Relaxed point defects in Sr3Sc2Cu2Te2O5 (I4/mmm)

Each is one defect in a periodic cell, named by the atoms that it adds and removes. Nearby atoms may have rearranged, and its site needn't be the most stable one. Unless it was free, the lattice is the bulk crystal's, which may come from another functional.

One Cu vacancy (Cu17O45Sc18Sr27Te18, charge -1), relaxed in r2SCAN:
125
Lattice="12.4669 0 0 0 12.4669 0 6.2334 6.2334 14.0274" pbc="T T T"
O 0.003 0.002 0
Sr 2.058 2.076 0.049
Sr 10.41 2.078 0.043
O 0.001 4.155 -0.001
Sc 4.16 4.157 1.968
Sc 8.313 4.158 1.967
Sc 12.468 4.161 1.98
Sc 4.155 8.31 1.966
Sc 8.318 8.311 1.967
Sc 12.469 8.31 1.967
Sc 4.159 12.464 1.968
Sc 8.312 12.464 1.969
Sc 12.469 12.462 1.981
O 4.158 2.077 2.208
O 8.313 2.078 2.204
O 12.471 2.078 2.179
O 2.081 4.148 2.196
O 6.237 4.152 2.212
O 10.391 4.15 2.195
O 4.152 6.233 2.211
O 8.321 6.234 2.209
O 12.47 6.236 2.181
O 2.078 8.31 2.212
O 6.237 8.31 2.211
O 10.394 8.311 2.21
O 4.15 10.388 2.209
O 8.321 10.389 2.212
O 12.469 10.385 2.177
O 2.081 12.473 2.2
O 6.235 12.469 2.214
O 10.391 12.473 2.197
Sr 2.073 2.077 3.736
Sr 6.232 2.079 3.71
Sr 10.397 2.08 3.726
Sr 2.062 6.22 3.72
Sr 6.236 6.231 3.698
Sr 10.407 6.223 3.717
Sr 2.059 10.399 3.719
Sr 6.234 10.389 3.696
Sr 10.408 10.398 3.718
Te 12.463 4.107 5.4
Te 4.161 4.155 5.398
Te 8.299 4.153 5.387
Te 4.158 8.309 5.384
Te 8.311 8.316 5.389
Te 12.465 8.304 5.411
Te 4.16 12.457 5.394
Te 8.304 12.472 5.38
Te 12.464 12.507 5.397
Cu 10.369 4.148 7.013
Cu 6.243 4.164 7.015
Cu 14.532 4.155 7.014
Cu 4.162 6.245 7.009
Cu 8.338 6.239 7.007
Cu 12.451 6.166 6.996
Cu 6.244 8.333 7.017
Cu 10.377 8.305 7.022
Cu 14.542 8.342 7.012
Cu 4.16 10.365 7.009
Cu 8.325 10.405 7.005
Cu 12.455 10.436 6.995
Cu 6.247 12.452 7.01
Cu 10.374 12.462 7.009
Cu 14.529 12.464 7.011
Cu 4.097 14.533 7.047
Cu 8.38 14.536 7.044
Te 6.243 6.239 8.63
Te 10.393 6.234 8.646
Te 14.545 6.248 8.628
Te 6.24 10.391 8.642
Te 10.389 10.383 8.638
Te 14.547 10.392 8.638
Te 6.245 14.544 8.618
Te 10.448 14.543 8.625
Te 14.495 14.543 8.63
Sr 8.314 8.31 10.327
Sr 12.472 8.31 10.313
Sr 16.625 8.31 10.325
Sr 8.325 12.484 10.303
Sr 12.471 12.474 10.296
Sr 16.615 12.484 10.308
Sr 8.323 16.6 10.304
Sr 12.472 16.614 10.293
Sr 16.615 16.607 10.304
O 8.314 6.223 11.812
O 12.469 6.232 11.814
O 16.625 6.227 11.812
O 6.235 8.311 11.815
O 10.395 8.31 11.808
O 14.545 8.311 11.813
O 8.314 10.397 11.812
O 12.469 10.388 11.815
O 16.626 10.395 11.813
O 6.237 12.468 11.809
O 10.398 12.464 11.824
O 14.54 12.465 11.829
O 8.312 14.543 11.845
O 12.47 14.545 11.845
O 16.628 14.545 11.844
O 6.237 16.619 11.813
O 10.396 16.622 11.828
O 14.539 16.623 11.825
Sc 10.388 14.543 12.042
Sc 14.552 14.544 12.044
Sc 6.237 6.23 12.054
Sc 10.39 6.234 12.053
Sc 14.549 6.235 12.055
Sc 6.237 10.393 12.054
Sc 10.389 10.386 12.053
Sc 14.549 10.387 12.054
Sc 6.237 14.543 12.054
O 10.395 6.241 14.024
O 14.542 6.234 14.025
Sr 12.467 8.313 14.025
O 10.399 10.383 14.024
O 14.542 10.385 14.024
Sr 8.308 12.472 14.025
Sr 12.468 12.486 13.979
Sr 16.629 12.471 14.023
O 6.238 14.542 14.024
O 10.396 14.541 14.022
O 14.544 14.547 14.023
Sr 8.309 16.618 14.024
Sr 12.47 16.602 13.982
Sr 16.633 16.617 14.019

One Sc vacancy (Cu18O45Sc17Sr27Te18, charge -3), loosely relaxed in r2SCAN:
125
Lattice="12.4669 0 0 0 12.4669 0 6.2334 6.2334 14.0274" pbc="T T T"
Sr 6.234 6.235 0.055
Sr 1.752 1.768 0.261
Sr 10.682 1.768 0.273
Sr 1.745 10.694 0.257
Sr 10.676 10.699 0.27
Sc 12.46 4.273 1.934
Sc 12.459 8.191 1.934
Sc 4.272 12.463 1.928
Sc 8.188 12.464 1.937
O 12.459 2.257 1.995
Sc 4.166 4.169 1.957
Sc 8.291 4.169 1.956
Sc 4.164 8.294 1.953
Sc 8.292 8.292 1.954
O 12.457 10.207 1.994
O 2.254 12.462 1.98
O 10.204 12.466 2.007
O 4.193 2.095 2.174
O 8.268 2.095 2.172
O 2.092 4.192 2.176
O 10.364 4.192 2.181
O 2.091 8.27 2.176
O 10.363 8.269 2.178
O 4.194 10.367 2.178
O 8.27 10.366 2.174
O 6.229 4.178 2.318
O 4.173 6.232 2.322
O 8.283 6.231 2.317
O 6.228 8.284 2.311
O 12.461 6.232 2.532
O 6.23 12.463 2.533
Sr 1.977 1.98 3.545
Sr 1.976 10.482 3.544
Sr 10.478 1.982 3.56
Sr 10.478 10.482 3.557
Sr 6.225 2.114 3.747
Sr 2.11 6.229 3.749
Sr 10.343 6.231 3.75
Sr 6.228 10.345 3.747
Sr 6.228 6.233 3.761
Te 4.131 4.137 5.416
Te 8.319 4.14 5.404
Te 12.46 4.123 5.392
Te 4.134 8.327 5.407
Te 8.334 8.336 5.409
Te 12.468 8.336 5.38
Te 4.119 12.469 5.387
Te 8.332 12.475 5.383
Te 12.453 12.455 5.425
Cu 10.388 4.15 7.005
Cu 6.234 4.247 7.013
Cu 14.516 4.151 7.013
Cu 4.251 6.242 7.014
Cu 8.257 6.242 7.005
Cu 12.463 6.242 7.014
Cu 6.238 8.257 7.002
Cu 10.412 8.325 7.011
Cu 14.52 8.34 7.009
Cu 4.154 10.406 7.003
Cu 8.332 10.419 7.01
Cu 12.466 10.351 7.028
Cu 6.237 12.465 7.011
Cu 10.351 12.463 7.027
Cu 14.545 12.464 7.025
Cu 4.155 14.522 7.014
Cu 8.346 14.531 7.01
Cu 12.467 14.549 7.026
Te 10.348 6.236 8.616
Te 14.593 6.239 8.608
Te 6.239 10.349 8.613
Te 10.38 10.376 8.64
Te 14.56 10.382 8.638
Te 6.242 14.593 8.609
Te 10.385 14.558 8.638
Te 14.559 14.559 8.636
Te 6.247 6.245 8.742
Sr 12.465 8.326 10.257
Sr 8.327 12.464 10.257
Sr 12.467 12.466 10.283
Sr 16.614 12.467 10.253
Sr 12.467 16.612 10.255
Sr 8.337 8.333 10.448
Sr 16.599 8.336 10.441
Sr 8.336 16.6 10.446
Sr 16.599 16.597 10.437
O 12.468 6.236 11.565
O 6.236 12.466 11.567
O 12.469 10.396 11.72
O 10.396 12.467 11.714
O 14.541 12.468 11.715
O 12.469 14.539 11.719
O 10.449 8.322 11.822
O 14.484 8.323 11.814
O 8.323 10.446 11.821
O 16.614 10.449 11.813
O 8.323 14.485 11.814
O 16.615 14.484 11.811
O 10.45 16.613 11.818
O 14.485 16.613 11.813
O 8.348 6.233 11.936
O 16.581 6.232 11.902
O 6.234 8.348 11.921
O 6.235 16.582 11.916
Sc 6.224 6.232 12.039
Sc 10.462 6.234 12.083
Sc 14.474 6.235 12.074
Sc 10.412 10.413 12.073
Sc 14.526 10.412 12.068
Sc 6.233 10.46 12.079
Sc 6.234 14.472 12.078
Sc 10.411 14.524 12.068
Sc 14.526 14.525 12.065
O 6.213 6.231 13.952
O 10.859 6.232 14.006
O 14.12 6.229 14.006
Sr 12.468 8.358 13.965
O 10.58 10.582 14.024
O 14.361 10.58 14.021
O 6.228 10.833 14.007
Sr 8.356 12.47 13.969
Sr 16.569 12.464 13.962
O 6.233 14.103 14.006
O 10.572 14.347 14.02
O 14.364 14.356 14.018
Sr 12.468 16.576 13.962

One interstitial O atom (Cu18O46Sc18Sr27Te18, charge -2), relaxed in r2SCAN:
127
Lattice="12.4669 0 0 0 12.4669 0 6.2334 6.2334 14.0274" pbc="T T T"
O 0.266 0.038 0.007
O 3.897 0.04 0.009
O 8.308 0.202 0.005
Sr 2.085 2.087 0.019
Sr 6.41 2.12 -0.001
Sr 10.254 2.099 0.011
O 8.346 3.845 0.007
O 0.191 4.167 0.008
O 3.954 4.19 0.011
Sr 2.081 6.247 0.01
Sr 6.013 6.221 0.02
O 8.314 6.98 0.006
O 3.883 8.237 0.01
O 0.286 8.276 0.009
O 8.325 9.478 0.006
Sr 2.093 10.421 0.013
Sr 6.212 10.541 0.017
Sc 8.304 8.248 1.626
Sc 4.11 4.157 1.984
Sc 8.306 4.212 1.96
Sc 12.489 4.155 1.981
Sc 4.112 8.327 1.964
O 6.214 8.298 2.04
O 10.386 8.302 2.043
Sc 12.491 8.329 1.961
Sc 4.108 12.497 1.975
Sc 8.302 12.469 1.989
Sc 12.495 12.493 1.973
O 6.204 4.16 2.112
O 10.4 4.164 2.145
O 6.196 12.497 2.11
O 10.402 12.495 2.111
O 12.476 2.091 2.25
O 4.125 6.242 2.211
O 12.472 6.244 2.186
O 4.127 10.403 2.172
O 12.461 10.405 2.174
O 4.106 2.094 2.256
O 8.293 2.1 2.332
O 2.064 4.164 2.348
O 2.066 8.328 2.378
O 2.065 12.479 2.374
O 8.291 6.185 2.536
O 8.283 10.478 2.464
Sr 6.21 2.1 3.689
Sr 10.363 2.1 3.693
Sr 2.054 6.245 3.748
Sr 6.226 6.272 3.704
Sr 10.352 6.276 3.695
Sr 2.05 10.403 3.749
Sr 6.235 10.358 3.671
Sr 10.334 10.356 3.661
Sr 2.051 2.089 3.781
Te 4.129 4.176 5.394
Te 8.267 4.158 5.445
Te 12.398 4.177 5.385
Te 4.127 8.321 5.384
Te 12.391 8.324 5.38
Te 4.135 12.461 5.389
Te 8.261 12.49 5.422
Te 12.375 12.47 5.383
Te 8.268 8.335 5.474
Cu 6.153 4.163 7.028
Cu 10.342 4.161 7.028
Cu 14.445 4.172 7.009
Cu 4.267 6.258 7.008
Cu 8.42 6.253 7.048
Cu 12.542 6.259 7.005
Cu 14.445 8.34 7.011
Cu 4.266 10.377 6.995
Cu 8.408 10.428 7.049
Cu 12.552 10.397 6.984
Cu 6.155 12.48 7.043
Cu 14.441 12.456 6.997
Cu 4.274 14.544 6.995
Cu 8.443 14.543 7.032
Cu 12.538 14.551 6.99
Cu 6.146 8.302 7.057
Cu 10.341 8.3 7.061
Cu 10.31 12.479 7.056
Te 14.608 6.257 8.608
Te 14.609 10.392 8.603
Te 14.611 14.554 8.571
Te 6.275 6.221 8.664
Te 10.488 6.222 8.666
Te 6.276 10.405 8.652
Te 10.486 10.401 8.652
Te 6.288 14.561 8.653
Te 10.485 14.562 8.663
Sr 8.354 8.321 10.265
Sr 16.663 8.333 10.343
Sr 8.356 12.479 10.297
Sr 12.519 12.504 10.349
Sr 16.654 12.506 10.342
Sr 8.358 16.633 10.294
Sr 12.507 8.33 10.352
Sr 12.535 16.588 10.38
Sr 16.633 16.588 10.369
O 14.586 12.42 11.501
O 14.583 16.713 11.575
O 8.339 6.243 11.669
O 14.578 8.334 11.707
O 8.338 10.397 11.692
O 8.34 14.562 11.666
O 6.295 8.322 11.785
O 10.396 8.326 11.795
O 10.405 12.473 11.838
O 12.468 6.26 11.926
O 16.675 6.267 11.929
O 12.475 10.395 11.93
O 16.672 10.396 11.901
O 6.284 12.474 11.853
O 6.276 16.636 11.864
O 10.407 16.635 11.883
Sc 14.572 6.238 12.048
O 12.484 14.535 11.995
O 16.659 14.538 12.009
Sc 6.299 6.26 12.067
Sc 10.375 6.262 12.075
Sc 6.293 10.384 12.06
Sc 10.377 10.389 12.069
Sc 14.575 10.448 12.081
Sc 6.295 14.558 12.081
Sc 10.381 14.557 12.087
Sc 14.565 14.478 12.414
Sr 16.847 12.444 14.022
Sr 16.691 16.737 14.014

One interstitial Te atom (Cu18O45Sc18Sr27Te19, charge -2), relaxed in r2SCAN:
127
Lattice="12.4669 0 0 0 12.4669 0 6.2334 6.2334 14.0274" pbc="T T T"
O 0.007 0.255 -0.001
Sr 2.125 2.078 0.001
Sr 10.391 2.08 0.013
O 0.007 3.902 -0.001
O 0.867 8.313 -0.001
O 7.443 8.312 -0.001
Te 10.388 8.318 0.001
Sc 8.323 8.311 1.878
Sc 12.451 8.311 1.878
Sc 4.154 4.119 1.965
Sc 8.247 4.104 1.995
Sc 12.528 4.106 1.997
Sc 4.154 8.31 2.004
Sc 4.154 12.502 1.966
Sc 8.247 12.518 1.995
Sc 12.529 12.518 1.997
O 10.387 4.061 2.119
O 4.154 6.209 2.096
O 4.153 10.412 2.1
O 10.387 12.563 2.122
O 2.096 4.123 2.234
O 6.211 4.123 2.232
O 8.283 6.194 2.159
O 12.489 6.195 2.157
O 8.283 10.428 2.158
O 12.49 10.428 2.158
O 2.096 12.498 2.238
O 6.212 12.498 2.233
O 4.153 2.077 2.356
O 8.263 2.078 2.391
O 12.511 2.079 2.393
O 2.11 8.308 2.427
O 6.197 8.309 2.426
O 10.386 8.311 2.821
Sr 10.386 2.081 3.732
Sr 2.056 6.24 3.706
Sr 6.245 6.241 3.705
Sr 10.381 6.207 3.712
Sr 2.058 10.378 3.705
Sr 6.244 10.379 3.705
Sr 10.384 10.413 3.714
Sr 2.106 2.078 3.795
Sr 6.198 2.078 3.791
Te 4.146 4.191 5.398
Te 8.307 4.167 5.369
Te 12.447 4.168 5.381
Te 4.145 8.307 5.413
Te 4.155 12.424 5.397
Te 8.314 12.458 5.366
Te 12.456 12.454 5.372
Te 8.275 8.317 5.478
Te 12.469 8.313 5.472
Cu 6.241 4.178 6.994
Cu 10.357 4.156 6.996
Cu 14.52 4.178 6.998
Cu 8.306 6.205 7.035
Cu 12.485 6.212 7.04
Cu 4.169 6.253 7.031
Cu 10.364 8.305 7.043
Cu 14.535 8.338 7.034
Cu 4.162 10.355 7.027
Cu 8.302 10.432 7.041
Cu 12.491 10.423 7.038
Cu 6.252 12.44 6.999
Cu 14.528 12.444 7.001
Cu 10.38 12.466 6.986
Cu 4.169 14.535 7.003
Cu 8.344 14.54 6.998
Cu 12.457 14.537 6.997
Cu 6.204 8.3 7.053
Te 10.394 6.195 8.642
Te 14.561 6.226 8.649
Te 10.393 10.427 8.636
Te 6.264 14.543 8.561
Te 10.398 14.542 8.609
Te 14.533 14.548 8.563
Te 6.232 6.212 8.658
Te 6.227 10.403 8.655
Te 14.56 10.408 8.66
Sr 8.344 8.312 10.227
Sr 12.439 8.313 10.227
Sr 16.625 8.312 10.296
Sr 16.628 12.443 10.314
Sr 8.3 12.476 10.319
Sr 12.484 12.476 10.321
Sr 8.299 16.612 10.318
Sr 12.488 16.614 10.317
Sr 16.627 16.65 10.308
O 16.624 14.546 11.208
O 6.284 8.313 11.628
O 14.499 8.312 11.626
O 8.348 14.545 11.601
O 12.434 14.547 11.601
O 10.391 8.312 11.661
O 8.333 6.263 11.787
O 12.449 6.264 11.788
O 8.332 10.36 11.786
O 12.449 10.36 11.785
O 16.625 6.326 11.898
O 16.625 10.298 11.899
O 6.262 12.429 11.87
O 10.39 12.444 11.928
O 14.521 12.429 11.868
O 10.39 16.646 11.927
O 6.261 16.662 11.869
O 14.522 16.662 11.868
Sc 6.299 6.288 12.027
Sc 14.484 6.288 12.025
Sc 6.298 10.338 12.028
Sc 14.484 10.337 12.026
Sc 10.391 14.545 12.02
Sc 10.391 6.271 12.053
Sc 10.39 10.352 12.053
Sc 6.218 14.546 12.148
Sc 14.564 14.545 12.147
O 10.389 6.499 14.024
O 14.54 6.489 14.025
Sr 12.421 8.311 14.026
O 10.389 10.123 14.023
O 14.539 10.135 14.025
Sr 16.622 11.652 14.022
Sr 8.391 12.553 14.023
Sr 12.385 12.552 14.023
O 10.388 14.545 14.026
Sr 8.392 16.54 14.02
Sr 12.386 16.539 14.017
Sr 16.624 17.442 14.023

One interstitial Te atom (Cu18O45Sc18Sr27Te19, charge -1, atomic moments summing to 0.8 μB), loosely relaxed in r2SCAN:
127
Lattice="12.4669 0 0 0 12.4669 0 6.2334 6.2334 14.0274" pbc="T T T"
O 4.155 0.253 -0.001
Sr 2.119 2.078 0
Sr 6.191 2.078 0.006
Sr 10.388 2.079 0.021
O 0 3.893 -0.001
Sr 6.097 6.247 -0.001
Te 10.388 8.319 0.001
Sc 8.206 8.31 1.843
Sc 12.565 8.31 1.842
Sc 4.153 4.108 1.974
Sc 8.242 4.103 1.997
Sc 12.531 4.103 1.998
Sc 4.151 8.31 2.001
Sc 4.153 12.513 1.974
Sc 8.242 12.518 1.996
Sc 12.531 12.518 1.997
O 10.386 4.085 2.135
O 4.153 6.206 2.084
O 8.257 6.205 2.142
O 12.51 6.204 2.143
O 4.152 10.414 2.086
O 8.256 10.416 2.142
O 12.512 10.417 2.144
O 10.386 12.536 2.135
O 2.095 4.116 2.231
O 6.21 4.116 2.228
O 2.095 12.502 2.234
O 6.21 12.502 2.23
O 4.152 2.077 2.363
O 8.275 2.078 2.39
O 12.494 2.078 2.393
O 2.121 8.309 2.463
O 6.181 8.309 2.462
O 10.382 8.308 2.582
Sr 2.063 6.224 3.726
Sr 6.234 6.226 3.727
Sr 10.38 6.224 3.664
Sr 2.065 10.392 3.728
Sr 6.233 10.391 3.728
Sr 10.381 10.395 3.661
Sr 2.095 2.075 3.802
Sr 6.203 2.075 3.8
Sr 10.383 2.077 3.75
Te 4.148 4.181 5.407
Te 8.307 4.172 5.382
Te 12.443 4.169 5.392
Te 4.15 8.302 5.425
Te 8.299 8.314 5.434
Te 12.453 8.306 5.433
Te 4.152 12.43 5.404
Te 8.306 12.447 5.377
Te 12.442 12.439 5.382
Cu 6.24 4.166 7.01
Cu 10.355 4.167 7.006
Cu 14.517 4.173 7.004
Cu 4.182 6.238 7.034
Cu 8.312 6.226 7.027
Cu 12.484 6.231 7.029
Cu 6.234 8.316 7.034
Cu 10.368 8.314 7.027
Cu 14.526 8.335 7.022
Cu 4.179 10.358 7.026
Cu 8.303 10.404 7.025
Cu 12.501 10.38 7.024
Cu 6.242 12.453 7.008
Cu 10.363 12.459 6.995
Cu 14.516 12.457 6.998
Cu 4.166 14.532 7.008
Cu 8.348 14.537 7.008
Cu 12.48 14.524 6.998
Te 6.236 6.214 8.65
Te 10.393 6.212 8.632
Te 14.564 6.224 8.64
Te 6.233 10.41 8.65
Te 10.398 10.42 8.626
Te 14.569 10.413 8.647
Te 6.249 14.544 8.584
Te 10.409 14.543 8.602
Te 14.548 14.549 8.588
Sr 8.339 8.315 10.224
Sr 12.446 8.316 10.222
Sr 16.626 8.315 10.282
Sr 8.31 12.466 10.299
Sr 12.48 12.464 10.299
Sr 8.309 16.629 10.298
Sr 12.483 16.632 10.298
Sr 16.627 12.465 10.359
Sr 16.625 16.632 10.354
O 16.626 14.551 11.442
O 6.273 8.314 11.631
O 14.51 8.315 11.627
O 8.36 14.548 11.566
O 12.422 14.549 11.563
O 10.391 8.313 11.659
O 8.333 6.271 11.796
O 12.449 6.273 11.793
O 8.333 10.357 11.795
O 12.449 10.356 11.792
O 16.625 6.302 11.881
O 16.624 10.327 11.882
O 6.285 12.442 11.884
O 10.391 12.444 11.941
O 14.499 12.442 11.884
O 10.391 16.65 11.942
O 6.284 16.653 11.881
O 14.499 16.654 11.884
Sc 6.301 6.29 12.026
Sc 10.391 6.283 12.05
Sc 14.481 6.291 12.025
Sc 6.3 10.339 12.028
Sc 10.391 10.344 12.05
Sc 14.481 10.338 12.027
Sc 10.391 14.547 12.023
Sc 6.331 14.548 12.183
Sc 14.447 14.548 12.182
O 6.233 6.496 14.026
O 14.544 6.497 14.025
O 10.388 10.137 14.026
O 14.544 10.127 14.026
Sr 16.621 11.627 14.024
Sr 8.446 12.482 14.021
O 7.193 14.547 14.026
O 10.387 14.545 14.026
O 13.582 14.545 14.025
Sr 8.447 16.61 14.017
Sr 12.331 16.609 14.023
Sr 16.622 17.461 14.019

One interstitial Sr atom (Cu18O45Sc18Sr28Te18, charge +2), relaxed in r2SCAN:
127
Lattice="12.4669 0 0 0 12.4669 0 6.2334 6.2334 14.0274" pbc="T T T"
O 12.212 4.176 0.007
O 8.444 4.281 0.014
O 4.168 4.465 0.034
Sr 10.378 6.181 0.014
O 4.161 8.036 0.004
O 4.15 12.245 0.002
Sc 4.16 8.266 1.95
Sc 8.293 8.279 1.915
Sc 12.474 8.277 1.902
Sc 4.16 12.459 1.946
Sc 8.258 12.501 1.891
Sc 12.504 12.511 1.895
O 4.154 2.106 2.038
Sc 4.158 4.223 1.965
Sc 8.312 4.206 1.965
Sc 12.45 4.201 1.953
O 10.379 12.534 2.024
O 8.274 2.111 2.141
O 2.062 4.214 2.146
O 8.273 10.398 2.122
O 12.499 10.403 2.091
O 12.475 2.115 2.173
O 6.236 4.217 2.185
O 2.066 8.297 2.171
O 6.239 8.3 2.201
O 10.384 8.326 2.19
O 4.159 10.357 2.175
O 2.098 12.494 2.231
O 10.377 4.217 2.283
O 8.318 6.261 2.32
O 12.447 6.254 2.293
O 6.205 12.489 2.278
O 4.147 6.25 2.393
Sr 10.388 10.437 3.305
Sr 10.374 2.135 3.514
Sr 2.108 2.163 3.612
Sr 6.203 2.153 3.631
Sr 2.098 10.376 3.562
Sr 6.216 10.378 3.6
Sr 2.065 6.267 3.727
Sr 6.239 6.266 3.739
Sr 10.387 6.278 3.718
Te 4.151 12.487 5.306
Te 12.611 12.691 5.333
Te 4.154 4.159 5.413
Te 8.316 4.253 5.416
Te 12.462 4.252 5.409
Te 4.176 8.343 5.4
Te 8.199 12.676 5.351
Te 8.407 8.438 5.472
Te 12.412 8.428 5.468
Sr 10.446 10.841 6.422
Cu 10.404 13.764 6.379
Cu 13.497 10.512 6.489
Cu 7.391 10.52 6.556
Cu 10.395 3.858 6.974
Cu 6.243 4.069 7.01
Cu 14.543 4.072 7.008
Cu 4.16 6.27 7.008
Cu 6.241 8.214 7.037
Cu 14.626 8.252 7.042
Cu 3.998 10.419 6.974
Cu 4.161 14.538 7.008
Cu 12.467 6.344 7.062
Cu 8.297 6.363 7.073
Cu 8.256 14.773 7.12
Cu 12.522 14.785 7.138
Cu 5.919 12.426 7.16
Cu 14.829 12.474 7.159
Cu 10.401 8.006 7.279
Te 6.216 6.155 8.648
Te 14.542 6.172 8.633
Te 10.377 5.963 8.684
Te 6.142 10.3 8.703
Te 6.216 14.494 8.665
Te 14.553 14.51 8.673
Te 14.522 10.322 8.753
Te 10.376 14.394 8.787
Te 10.344 10.052 9.134
Sr 16.591 8.229 10.341
Sr 16.603 12.408 10.325
Sr 16.607 16.575 10.309
Sr 8.233 8.186 10.415
Sr 12.495 8.19 10.414
Sr 8.279 12.348 10.351
Sr 12.448 12.359 10.357
Sr 8.284 16.525 10.361
Sr 12.466 16.527 10.353
O 10.36 12.395 11.737
O 14.536 12.405 11.741
O 8.309 6.129 11.786
O 12.439 6.126 11.753
O 6.173 8.257 11.823
O 16.6 10.312 11.751
O 6.2 12.397 11.75
O 8.291 14.455 11.844
O 12.457 14.458 11.826
O 16.607 14.52 11.765
O 16.604 6.152 11.948
O 14.543 8.255 11.874
O 10.369 16.521 11.861
O 6.204 16.559 11.885
O 14.544 16.556 11.864
O 8.268 10.301 12.017
O 12.475 10.311 11.986
Sc 6.227 14.447 12.035
Sc 14.521 14.452 12.032
Sc 10.382 6.147 12.067
Sc 6.223 6.178 12.071
Sc 14.518 6.171 12.082
O 10.374 8.229 12.134
Sc 10.377 10.332 12.116
Sc 6.194 10.352 12.086
Sc 14.553 10.357 12.091
Sc 10.379 14.451 12.077
Sr 16.617 16.356 13.792
Sr 16.689 8.353 13.943
O 14.192 6.231 14.003
O 6.492 6.322 13.997
Sr 8.364 8.269 14.005
Sr 12.462 8.29 13.999
Sr 8.425 12.423 13.995
Sr 12.419 12.394 13.99
O 14.647 14.417 13.994
O 18.537 14.42 13.99
Sr 8.315 16.706 13.968
Sr 12.448 16.678 13.986

One interstitial Sr atom (Cu18O45Sc18Sr28Te18, charge +1, atomic moments summing to 0.5 μB), relaxed in r2SCAN:
127
Lattice="12.4669 0 0 0 12.4669 0 6.2334 6.2334 14.0274" pbc="T T T"
O 12.212 4.181 0.017
O 8.466 4.272 0.02
O 4.166 4.469 0.046
Sr 10.38 6.179 0.027
O 4.162 8.021 0.001
Sc 4.159 8.266 1.942
Sc 8.302 8.288 1.916
Sc 12.467 8.286 1.906
Sc 4.159 12.465 1.941
Sc 8.266 12.499 1.895
Sc 12.5 12.507 1.901
O 4.152 2.11 2.032
Sc 4.157 4.224 1.974
Sc 8.316 4.21 1.971
Sc 12.451 4.206 1.965
O 10.382 12.53 2.026
O 8.277 2.113 2.124
O 4.157 10.357 2.144
O 8.28 10.399 2.126
O 12.495 10.403 2.1
O 12.479 2.115 2.16
O 2.063 4.221 2.15
O 6.238 4.224 2.179
O 2.064 8.299 2.158
O 6.241 8.302 2.182
O 10.385 8.335 2.215
O 2.099 12.497 2.201
O 6.206 12.496 2.235
O 10.38 4.226 2.286
O 8.323 6.267 2.309
O 12.445 6.262 2.287
O 4.148 6.254 2.399
Sr 10.389 10.445 3.346
Sr 10.378 2.133 3.53
Sr 2.097 2.162 3.622
Sr 6.213 2.157 3.627
Sr 2.102 10.383 3.564
Sr 6.211 10.387 3.585
Sr 2.062 6.283 3.73
Sr 6.244 6.278 3.735
Sr 10.387 6.285 3.733
Te 4.155 12.514 5.25
Te 12.639 12.648 5.34
Te 4.156 4.161 5.414
Te 8.299 4.283 5.405
Te 12.484 4.291 5.398
Te 4.18 8.345 5.395
Te 8.148 12.65 5.353
Te 8.41 8.46 5.484
Te 12.386 8.459 5.489
Cu 10.391 13.848 6.324
Cu 7.292 10.523 6.497
Cu 13.554 10.509 6.466
Sr 10.415 10.941 6.493
Cu 10.398 3.837 6.923
Cu 4.009 10.431 6.949
Cu 6.246 4.062 7.014
Cu 14.542 4.066 7.01
Cu 4.16 6.277 7.004
Cu 6.241 8.212 7.039
Cu 14.623 8.246 7.036
Cu 4.159 14.535 7.008
Cu 8.293 6.381 7.079
Cu 12.471 6.381 7.082
Cu 14.861 12.466 7.116
Cu 8.257 14.783 7.102
Cu 12.516 14.793 7.091
Cu 5.836 12.408 7.171
Cu 10.384 8.014 7.266
Te 14.546 6.167 8.637
Te 10.377 5.962 8.678
Te 6.215 6.151 8.652
Te 6.158 10.294 8.718
Te 6.222 14.477 8.657
Te 14.537 14.486 8.655
Te 14.529 10.312 8.763
Te 10.376 14.364 8.801
Te 10.36 10.023 9.167
Sr 16.596 8.229 10.348
Sr 16.604 12.397 10.324
Sr 12.463 16.511 10.345
Sr 16.608 16.559 10.299
Sr 8.233 8.179 10.419
Sr 12.505 8.184 10.414
Sr 8.287 12.338 10.356
Sr 12.449 12.347 10.358
Sr 8.29 16.509 10.357
O 8.308 6.119 11.785
O 12.443 6.117 11.757
O 6.178 8.25 11.839
O 16.604 10.305 11.765
O 6.202 12.392 11.761
O 10.365 12.381 11.76
O 14.538 12.4 11.754
O 12.464 14.45 11.843
O 16.609 14.512 11.75
O 14.547 16.549 11.849
O 16.606 6.14 11.938
O 14.546 8.247 11.887
O 8.288 14.446 11.863
O 10.372 16.515 11.872
O 6.204 16.552 11.872
O 8.27 10.292 12.039
O 12.478 10.301 12.014
Sc 6.224 14.445 12.04
Sc 14.529 14.449 12.035
Sc 10.383 6.142 12.06
Sc 6.221 6.168 12.072
Sc 14.525 6.161 12.079
O 10.377 8.221 12.15
Sc 6.195 10.348 12.095
Sc 10.379 10.321 12.13
Sc 14.556 10.351 12.096
Sc 10.38 14.442 12.069
Sr 16.617 16.369 13.804
O 6.486 6.293 13.999
Sr 8.354 8.259 14.018
Sr 12.465 8.274 14.009
Sr 16.674 8.372 13.965
Sr 8.427 12.419 13.998
Sr 12.409 12.392 13.991
O 14.682 14.432 13.996
O 18.508 14.431 13.994
Sr 8.327 16.711 13.979
Sr 12.438 16.686 13.986
O 10.384 18.48 14.022
O 14.216 18.677 14.002
